BaLuO6Br (P312)

BaLuO6Br was built from BaLuO6I (P312; itself a constructed crystal) by replacing I by Br.

Our DFT code relaxed the cell in r2SCAN, with our DFT code's soft PAW datasets, plane waves to 500 eV, Gaussian smearing of 0.02 eV. That geometry also served for the hybrid HSE06 (VASP). A copy was also relaxed with PBEsol (our DFT code).

Computing times, on virtual CPUs of a shared AMD EPYC server
Method | k-points | One run
r2SCAN (our DFT code) | 5×5×5 | 39 s on 1 CPU
PBEsol (our DFT code) | 5×5×5 | 26 s on 1 CPU
r2SCAN+D4 (our DFT code) | 5×5×5 | 23 s on 1 CPU
TASK (VASP) | 5×5×5 | not given
B3LYP (our DFT code) | 3×3×3 | 50 s on 1 CPU
HSE06 (VASP) | 3×3×3 | not given
One run is the wall time to compute the 9-atom cell from scratch, at fixed geometry with those k-points, plus any analysis of its bands, orbitals and charges, which differs between methods.

The formation energy's elemental references include the Br2 molecule.

The crystal is trigonal (P312). Its primitive cell in extended XYZ format, in Å:
9
Lattice="-5.4219 0 0 2.711 -4.6955 0 0 0 5.5424" pbc="T T T"
O -2.052 -0.257 3.813
O -4.173 -1.649 3.813
O -1.907 -2.79 3.813
O -3.515 -2.79 1.729
O -3.37 -0.257 1.729
O -1.249 -1.649 1.729
Br -2.711 -1.565 2.771
Ba 0 0 0
Lu 0 -3.13 2.771

Ba has 6 O at 2.70 Å; Lu has 6 O at 2.20 Å; Br has 6 O at 1.80 Å.

At 0 K, r2SCAN finds no imaginary vibration at the zone centre, though local-orbital WC in the program SIESTA finds it unstable, with imaginary vibration at the zone centre (down to 28i cm⁻¹).

Band gap (eV): r2SCAN gives 1.60, HSE06 gives 2.94, PBEsol gives 1.04
Formation energy (eV/atom): r2SCAN gives −1.573, PBEsol gives −1.538
Volume per atom (Å³): r2SCAN gives 15.68, PBEsol gives 15.45
Bulk modulus (GPa): PBEsol gives 83
Harmonic-mean electron mass (m_e): r2SCAN gives 0.664, PBEsol gives 0.633
Mean electronic permittivity: r2SCAN gives 3.56

In r2SCAN the valence edge is mainly O p. TASK in the program VASP disagrees on the harmonic-mean electron mass, giving 1.046 m_e.